Relaxed crystal structures

Ni5AlSiTe2 (I4mm), relaxed in r2SCAN:
{"group": "I4mm", "cell": {"a": 3.939, "c": 17.103}, "sites": [["Al", "2a", 0, 0, 0], ["Si", "2a", 0, 0, 0.501], ["Ni", "4b", 0, 0.5, 0.0779], ["Ni", "4b", 0, 0.5, 0.9211], ["Te", "2a", 0, 0, 0.1816], ["Te", "2a", 0, 0, 0.8253], ["Ni", "2a", 0, 0, 0.6764]]}

Co2Au4Al2Si (I4/mmm), relaxed in r2SCAN:
{"group": "I4/mmm", "cell": {"a": 2.834, "c": 31.869}, "sites": [["Si", "2a", 0, 0, 0], ["Co", "4e", 0, 0, 0.4592], ["Al", "4e", 0, 0, 0.0877], ["Au", "4e", 0, 0, 0.3543], ["Au", "4e", 0, 0, 0.2161]]}

ReAuAlSi (P4/nmm), relaxed in r2SCAN:
{"group": "P4/nmm", "origin": 2, "cell": {"a": 3.148, "c": 11.63}, "sites": [["Si", "2c", 0.25, 0.25, 0.0593], ["Re", "2c", 0.25, 0.25, 0.8423], ["Al", "2c", 0.25, 0.25, 0.2893], ["Au", "2c", 0.25, 0.25, 0.5854]]}

ReAu2AlSi (P4/nmm), relaxed in r2SCAN:
{"group": "P4/nmm", "origin": 2, "cell": {"a": 3.139, "c": 15.292}, "sites": [["Si", "2c", 0.25, 0.25, 0.0451], ["Re", "2c", 0.25, 0.25, 0.8798], ["Al", "2c", 0.25, 0.25, 0.2208], ["Au", "2c", 0.25, 0.25, 0.6834], ["Au", "2c", 0.25, 0.25, 0.4407]]}

ReAu3AlSi (P4/nmm), relaxed in r2SCAN:
{"group": "P4/nmm", "origin": 2, "cell": {"a": 3.133, "c": 18.948}, "sites": [["Si", "2c", 0.25, 0.25, 0.0364], ["Re", "2c", 0.25, 0.25, 0.9029], ["Al", "2c", 0.25, 0.25, 0.1785], ["Au", "2c", 0.25, 0.25, 0.7439], ["Au", "2c", 0.25, 0.25, 0.3569], ["Au", "2c", 0.25, 0.25, 0.5474]]}

Re2Au5Al2Si2 (I4/mmm), relaxed in r2SCAN:
{"group": "I4/mmm", "cell": {"a": 3.14, "c": 34.121}, "sites": [["Au", "2a", 0, 0, 0], ["Au", "4e", 0, 0, 0.4474], ["Au", "4e", 0, 0, 0.1083], ["Al", "4e", 0, 0, 0.3489], ["Re", "4e", 0, 0, 0.1961], ["Si", "4e", 0, 0, 0.2702]]}

MgAlSi2Te6 (P312), relaxed in r2SCAN:
{"group": "P312", "cell": {"a": 6.875, "c": 7.576}, "sites": [["Mg", "1c", "1/3", "2/3", 0], ["Al", "1e", "2/3", "1/3", 0], ["Si", "2g", 0, 0, 0.1516], ["Te", "6l", 0.3585, 0.0159, 0.2459]]}

Re2Au4Al2Si (I4/mmm), relaxed in r2SCAN:
{"group": "I4/mmm", "cell": {"a": 3.031, "c": 30.073}, "sites": [["Si", "2a", 0, 0, 0], ["Re", "4e", 0, 0, 0.4541], ["Al", "4e", 0, 0, 0.0978], ["Au", "4e", 0, 0, 0.3494], ["Au", "4e", 0, 0, 0.2178]]}

Nb2AlSiAs2 (P-4m2), relaxed in r2SCAN:
{"group": "P-4m2", "cell": {"a": 3.544, "c": 8.003}, "sites": [["Al", "1a", 0, 0, 0], ["Si", "1b", 0.5, 0.5, 0], ["Nb", "2g", 0, 0.5, 0.263], ["As", "2g", 0, 0.5, 0.6149]]}

Re2Au7Al2Si2 (I4/mmm), relaxed in r2SCAN:
{"group": "I4/mmm", "cell": {"a": 3.131, "c": 41.544}, "sites": [["Au", "2a", 0, 0, 0], ["Au", "4e", 0, 0, 0.4566], ["Au", "4e", 0, 0, 0.0872], ["Au", "4e", 0, 0, 0.3668], ["Al", "4e", 0, 0, 0.1686], ["Re", "4e", 0, 0, 0.2943], ["Si", "4e", 0, 0, 0.2334]]}

ReAu3AlSi (P21/m), relaxed in r2SCAN:
{"group": "P2_1/m", "cell": {"a": 9.38, "b": 3.125, "c": 19.694, "beta": 79.13}, "sites": [["Si", "2e", 0.0691, 0.25, 0.0358], ["Si", "2e", 0.4025, 0.25, 0.0358], ["Si", "2e", 0.736, 0.25, 0.0355], ["Re", "2e", 0.1211, 0.25, 0.9048], ["Re", "2e", 0.4543, 0.25, 0.905], ["Re", "2e", 0.7877, 0.25, 0.9045], ["Al", "2e", 0.0149, 0.25, 0.1746], ["Al", "2e", 0.3475, 0.25, 0.175], ["Al", "2e", 0.6801, 0.25, 0.1743], ["Au", "2e", 0.1835, 0.25, 0.7505], ["Au", "2e", 0.5158, 0.25, 0.7493], ["Au", "2e", 0.8481, 0.25, 0.7483], ["Au", "2e", 0.1158, 0.25, 0.5196], ["Au", "2e", 0.6231, 0.25, 0.5084], ["Au", "2e", 0.328, 0.25, 0.6159], ["Au", "2e", 0.8312, 0.25, 0.609], ["Au", "2e", 0.426, 0.25, 0.3701], ["Au", "2e", 0.9378, 0.25, 0.3525]]}

ReAu3AlSi (P4/nmm), relaxed in r2SCAN:
{"group": "P4/nmm", "origin": 2, "cell": {"a": 3.138, "c": 37.752}, "sites": [["Au", "2c", 0.25, 0.25, 0.0266], ["Al", "2c", 0.25, 0.25, 0.9344], ["Re", "2c", 0.25, 0.25, 0.1059], ["Si", "2c", 0.25, 0.25, 0.8635], ["Si", "2c", 0.25, 0.25, 0.173], ["Re", "2c", 0.25, 0.25, 0.7967], ["Al", "2c", 0.25, 0.25, 0.2442], ["Au", "2c", 0.25, 0.25, 0.7171], ["Au", "2c", 0.25, 0.25, 0.3333], ["Au", "2c", 0.25, 0.25, 0.6189], ["Au", "2c", 0.25, 0.25, 0.4286], ["Au", "2c", 0.25, 0.25, 0.5238]]}
